Relaxed crystal structures

Ba2NiPdH6 (Fm-3m), relaxed in r2SCAN:
{"group": "Fm-3m", "cell": {"a": 7.841}, "sites": [["Ba", "8c", 0.25, 0.25, 0.25], ["Ni", "4a", 0, 0, 0], ["Pd", "4b", 0.5, 0.5, 0.5], ["H", "24e", 0.2159, 0, 0]]}

Ba2NiPdH6 (I4/mmm), no spin, relaxed in r2SCAN:
{"group": "I4/mmm", "cell": {"a": 5.704, "c": 7.851}, "sites": [["Ba", "4d", 0, 0.5, 0.25], ["Ni", "2a", 0, 0, 0], ["Pd", "2b", 0, 0, 0.5], ["H", "8h", 0.1943, 0.1943, 0], ["H", "4e", 0, 0, 0.2791]]}

Ba2NiPdH5 (I4mm), relaxed in r2SCAN:
{"group": "I4mm", "cell": {"a": 5.518, "c": 8.047}, "sites": [["Ba", "4b", 0, 0.5, 0.25], ["Ni", "2a", 0, 0, 0.0166], ["Pd", "2a", 0, 0, 0.4773], ["H", "8c", 0.2098, 0.2098, 1], ["H", "2a", 0, 0, 0.2349]]}

BaNiSn2Sb (I4mm), relaxed in r2SCAN:
{"group": "I4mm", "cell": {"a": 4.892, "c": 10.832}, "sites": [["Ba", "2a", 0, 0, 0], ["Ni", "2a", 0, 0, 0.6708], ["Sb", "2a", 0, 0, 0.4339], ["Sn", "4b", 0, 0.5, 0.2546]]}
